Relaxed surfaces of Ta2SiBeO8 (I-4m2)

Miller indices refer to the conventional cell with roughly a = 6.4 Å, c = 5.8 Å. A slab's termination, or an adsorbate's site, needn't be the most stable one. Unless it was free, the lattice is the bulk crystal's, which may come from another functional.

A (100) slab (4 Be, 32 O, 4 Si and 8 Ta atoms), relaxed in r2SCAN:
48
Lattice="5.8669 0 0 0 6.3366 0 0 0 26.7667" pbc="T T F"
O 0.039 0 7.458
O 1.333 3.168 7.474
Be 1.446 0 8.447
O 2.655 1.172 8.445
O 2.655 5.164 8.445
O 4.784 2.044 8.539
Si 0.104 3.168 8.491
O 4.784 4.293 8.539
Ta 4.477 0 8.604
Ta 2.952 3.168 8.743
O 0.394 0 9.807
O 1.052 3.168 9.826
O 4.034 0 10.615
O 3.23 3.168 10.638
Si 2.92 0 11.77
Ta 5.856 0 11.78
O 1.834 1.182 11.785
O 5.498 1.987 11.814
Ta 1.404 3.168 11.815
Be 4.384 3.168 11.845
O 5.498 4.349 11.814
O 1.834 5.155 11.785
O 3.987 0 12.964
O 3.25 3.168 12.993
O 0.317 0 13.774
O 1.054 3.168 13.803
Be 1.45 0 14.922
Ta 4.338 0 14.952
O 2.564 1.181 14.953
O 4.768 1.986 14.982
Ta 2.922 3.168 14.987
Si 5.853 3.168 14.997
O 4.768 4.35 14.982
O 2.564 5.156 14.953
O 0.297 0 16.129
O 1.1 3.168 16.152
O 3.985 0 16.94
O 3.327 3.168 16.959
Ta 0.019 0 18.024
O 1.851 1.124 18.228
Ta 1.544 3.168 18.163
O 1.851 5.212 18.228
Si 3.038 0 18.275
O 5.589 1.996 18.322
Be 4.38 3.168 18.319
O 5.589 4.341 18.322
O 4.266 0 19.293
O 2.972 3.168 19.309

A (310) slab (6 Be, 48 O, 6 Si and 12 Ta atoms), relaxed in r2SCAN with the first 28 atoms held:
72
Lattice="5.8669 0 0 -2.9335 10.0191 0 0 0 28.1574" pbc="T T F"
O 1.086 6.384 11.686
O 2.593 1.885 11.945
O 4.781 1.116 12.202
O 3.274 6.64 12.455
Si 0 0 12.574
Ta 2.933 0 12.574
O 0.341 3.379 12.692
O 1.848 8.903 12.946
O -0.341 8.134 13.202
O 4.019 3.636 13.461
Be -1.467 7.013 13.576
Ta 1.467 7.013 13.576
O 1.086 0.372 13.69
O -0.341 5.893 13.949
O 1.848 5.124 14.206
O 3.274 0.628 14.459
Ta 0 4.008 14.578
Si 2.933 4.008 14.578
O 3.274 7.387 14.696
O 1.848 2.891 14.95
O -0.341 2.122 15.206
O 1.086 7.643 15.465
Ta 1.467 1.002 15.58
Be 4.4 1.002 15.58
O 4.019 4.38 15.694
O 2.593 9.901 15.953
O -1.086 9.131 16.209
O 0.341 4.636 16.463
O 4.3 1.926 7.43
O 1.567 2.898 7.911
Si 2.944 2.084 8.366
O 0.132 8.557 8.47
Ta 0.014 1.877 8.703
O 1.96 0.846 8.85
O 5.618 0.02 8.989
Be 1.476 8.88 9.437
O 1.386 5.592 9.474
O 3.942 2.469 9.639
Ta -1.272 8.973 9.57
O 2.707 7.838 9.782
O -1.036 6.993 10.133
O 0.314 2.559 10.448
Si 0.152 5.911 10.442
O -1.039 4.816 10.748
Ta 2.99 6.047 10.686
O 0.429 9.344 10.678
O 2.634 4.13 11.247
O -1.824 9.658 11.443
Be 1.483 3.011 11.625
Ta 4.363 3 11.596
Si 0.002 8.009 16.592
O 3.228 1.384 16.682
Ta 2.958 8.018 16.665
O -1.107 6.883 16.835
O 2.56 6.179 17.361
O 1.034 1.641 17.455
Ta -1.456 5.012 17.602
Be 1.39 5.059 17.738
O 1.088 8.41 17.709
O 2.621 3.985 18.13
O 4.756 3.08 18.231
O -2.444 8.606 18.435
Ta 2.908 1.986 18.51
Si 0.082 2.082 18.727
O -0.037 5.389 18.685
O 4.778 1.037 19.212
O 2.538 0.265 19.311
Ta 1.499 9.079 19.607
O 1.297 2.474 19.676
Be -1.426 8.986 19.835
O 0.054 8.195 20.301
O 2.97 9.046 20.712

A (112) slab (5 Be, 40 O, 5 Si and 10 Ta atoms), relaxed in r2SCAN:
60
Lattice="5.3555 0 0 0 8.9613 0 0 0 26.8971" pbc="T T F"
O 4.29 1.439 7.422
O 1.621 0.687 7.495
O 1.638 3.513 7.925
O 4.446 7.741 8.108
Ta 0.477 1.98 8.311
Ta 3.192 0.089 8.528
Be 0.332 7.075 8.755
O 4.28 3.498 9.139
O 1.789 7.607 9.063
Si 2.577 3.584 9.268
O 2.478 1.74 9.6
O 5.094 0.874 9.738
O 2.879 5.142 9.913
O 0.281 5.949 9.852
O 1.102 3.342 10.422
O 3.447 8.258 10.557
Ta 4.794 4.526 10.88
Si 4.798 0.009 11.044
Ta 2.159 6.706 10.953
Be 2.133 2.251 11.131
O 0.69 8.064 11.483
O 3.449 3.099 11.57
O 3.825 5.924 11.972
O 1.137 5.404 12.081
O 4.699 0.839 12.399
O 2.002 1.389 12.389
O 5.171 3.675 12.961
O 2.452 7.559 12.95
Ta 3.749 2.295 13.449
Si 1.072 4.554 13.449
Be 3.749 6.737 13.449
Ta 1.072 8.91 13.449
O 2.328 3.675 13.936
O 5.046 7.559 13.947
O 2.8 0.839 14.498
O 0.141 1.389 14.508
O 1.007 5.404 14.817
O 3.674 5.924 14.925
O 4.05 3.099 15.327
O 1.453 8.064 15.414
Be 0.011 2.251 15.766
Si 2.701 0.009 15.853
Ta 5.34 6.706 15.945
Ta 2.704 4.526 16.017
O 4.051 8.258 16.34
O 1.041 3.342 16.475
O 4.62 5.142 16.984
O 1.862 5.949 17.045
O 2.405 0.874 17.159
O 5.02 1.74 17.297
Si 4.922 3.584 17.629
O 3.219 3.498 17.758
O 0.354 7.607 17.834
Be 1.811 7.075 18.142
Ta 4.307 0.089 18.37
Ta 1.666 1.98 18.586
O 3.053 7.741 18.789
O 0.506 3.513 18.972
O 0.522 0.687 19.402
O 3.208 1.439 19.475
